Relaxed point defects in Sb3Te2S (P-3m1)

Each is one defect in a periodic cell, named by the atoms that it adds and removes. Nearby atoms may have rearranged, and its site needn't be the most stable one. Unless it was free, the lattice is the bulk crystal's, which may come from another functional.

One Sb vacancy (S14Sb41Te28), relaxed in r2SCAN+D4:
83
Lattice="8.348 7.2296 0 10.435 -3.6148 0 -4.174 0 -24.3228" pbc="T T T"
Te 2.142 -1.239 -22.608
Te 6.26 -1.207 -22.598
Te 4.128 2.388 -22.553
Te 8.292 2.375 -22.607
Te 12.563 2.377 -22.556
Te 0.006 2.458 -22.554
Te 6.262 6.086 -22.608
Sb 4.139 -0.04 -20.863
Sb 8.33 0.045 -20.864
Sb 2.088 3.614 -20.873
Sb 14.66 3.604 -20.866
Sb -0.074 -0.017 -20.787
Sb 6.315 3.557 -20.784
Sb 10.456 3.687 -20.786
S 8.351 4.817 -19.272
S 3.998 -2.441 -19.205
S -1.975 1.066 -19.208
S 6.325 1.368 -19.205
S 2.138 1.118 -19.137
S 10.335 1.207 -19.134
S 4.224 4.899 -19.135
Sb 2.164 -1.146 -17.507
Sb 4.202 2.319 -17.468
Sb 8.367 2.313 -17.507
Sb -0.089 2.431 -17.467
Sb 12.588 2.477 -17.468
Sb 6.17 6.057 -17.505
Te 4.248 -0.054 -15.839
Te -0.041 0.027 -15.751
Te 8.271 -0.037 -15.838
Te 2.088 3.613 -15.774
Te 14.618 3.702 -15.839
Te 6.259 3.564 -15.749
Te 10.482 3.638 -15.75
Sb 2.13 1.193 -13.21
Sb 10.401 1.172 -13.21
Sb 4.162 4.863 -13.209
Sb 8.357 -2.414 -13.097
Sb 6.255 1.214 -13.094
Sb 8.348 4.819 -13.081
Sb 12.513 4.812 -13.093
Sb 10.479 -1.209 -11.598
Sb 12.494 2.37 -11.597
Sb 4.151 2.452 -11.596
Sb 2.094 -1.169 -11.546
Sb 6.262 -1.206 -11.528
Sb 8.372 2.385 -11.547
Sb 6.226 6.014 -11.546
Te -0.002 0.004 -8.469
Te 4.177 0.01 -8.471
Te 8.35 -0.003 -8.469
Te 12.522 0.002 -8.461
Te 6.261 3.614 -8.469
Te 10.437 3.617 -8.47
Te 14.603 3.616 -8.473
Sb 8.344 -2.404 -6.723
Sb 2.088 1.208 -6.722
Sb 6.257 1.206 -6.727
Sb 10.438 1.21 -6.718
Sb 14.606 1.206 -6.723
Sb 8.353 4.825 -6.724
Sb 12.525 4.818 -6.717
S 6.258 -1.21 -5.07
S 10.43 -1.203 -5.069
S 4.174 2.414 -5.071
S 8.354 2.416 -5.06
S 12.521 2.425 -5.078
S 6.269 6.025 -5.06
S 10.434 6.018 -5.068
Sb -0.005 -0.001 -3.38
Sb 4.176 0.001 -3.376
Sb 8.351 0.003 -3.376
Sb 12.522 -0.004 -3.373
Sb 6.262 3.618 -3.376
Sb 10.43 3.615 -3.38
Sb 14.612 3.617 -3.376
Te 8.353 -2.411 -1.642
Te 2.09 1.212 -1.644
Te 6.26 1.206 -1.641
Te 10.432 1.203 -1.641
Te 14.608 1.207 -1.64
Te 8.349 4.821 -1.64
Te 12.524 4.823 -1.641

One S vacancy (S13Sb42Te28), relaxed in r2SCAN+rVV10:
83
Lattice="8.3534 7.2343 0 10.4418 -3.6171 0 -4.1767 0 -24.0506" pbc="T T T"
Te 2.085 -1.232 -22.465
Te 6.273 -1.241 -22.464
Te 0 2.39 -22.469
Te 4.179 2.391 -22.461
Te 8.339 2.386 -22.47
Te 12.54 2.392 -22.463
Te 6.261 6 -22.452
Sb 0.004 -0.027 -20.739
Sb 4.173 -0.021 -20.731
Sb 8.351 -0.032 -20.731
Sb 2.094 3.6 -20.731
Sb 6.263 3.59 -20.732
Sb 10.444 3.602 -20.736
Sb 14.616 3.587 -20.73
S 4.164 -2.437 -19.082
S 8.36 -2.419 -19.078
S 2.099 1.179 -19.084
S 6.261 1.162 -19.081
S 10.446 1.173 -19.074
S 4.16 4.787 -19.076
S 8.367 4.792 -19.082
Sb 2.089 -1.236 -17.438
Sb 6.264 -1.231 -17.436
Sb -0.003 2.385 -17.442
Sb 4.174 2.38 -17.434
Sb 8.358 2.388 -17.441
Sb 12.53 2.376 -17.435
Sb 6.265 6.005 -17.432
Te -0.002 -0.032 -15.701
Te 4.176 -0.031 -15.692
Te 8.355 -0.028 -15.7
Te 2.09 3.585 -15.695
Te 6.27 3.595 -15.703
Te 10.438 3.585 -15.698
Te 14.621 3.584 -15.695
Sb 6.268 1.18 -12.869
Sb 12.523 4.786 -12.855
Sb 8.368 -2.452 -12.826
Sb 2.079 1.155 -12.798
Sb 10.44 1.163 -12.806
Sb 4.177 4.782 -12.806
Sb 8.374 4.781 -12.777
Sb 6.261 -1.231 -11.296
Sb 4.188 2.357 -11.254
Sb 12.529 2.391 -11.25
Sb 2.115 -1.253 -11.206
Sb 10.439 -1.248 -11.223
Sb 8.341 2.353 -11.232
Sb 6.27 5.996 -11.234
Te 0.005 0.048 -8.377
Te 12.512 0.021 -8.367
Te 14.624 3.599 -8.436
Te 4.242 0.047 -8.349
Te 8.302 0.039 -8.343
Te 6.26 3.681 -8.341
Te 10.461 3.653 -8.346
Sb 1.994 1.237 -6.654
Sb 6.276 1.32 -6.682
Sb 8.442 4.906 -6.733
Sb 7.855 -2.177 -6.579
Sb 10.466 1.32 -6.628
Sb 13.029 5.057 -6.585
Sb 14.571 1.168 -6.521
S 12.535 2.298 -4.981
S 4.141 2.56 -5.004
S 10.564 -1.169 -4.942
S 8.381 2.471 -4.933
S 6.188 5.987 -4.855
S 10.386 6.062 -4.899
Sb 12.475 0.031 -3.458
Sb 0.033 0.014 -3.393
Sb 6.269 3.716 -3.35
Sb 10.395 3.707 -3.376
Sb 8.312 0.079 -3.268
Sb 4.162 -0.037 -3.191
Sb 14.719 3.605 -3.217
Te 2.134 1.167 -1.619
Te 10.354 1.197 -1.647
Te 14.626 1.291 -1.576
Te 8.371 4.852 -1.605
Te 8.393 -2.367 -1.542
Te 6.25 1.226 -1.531
Te 12.506 4.814 -1.53
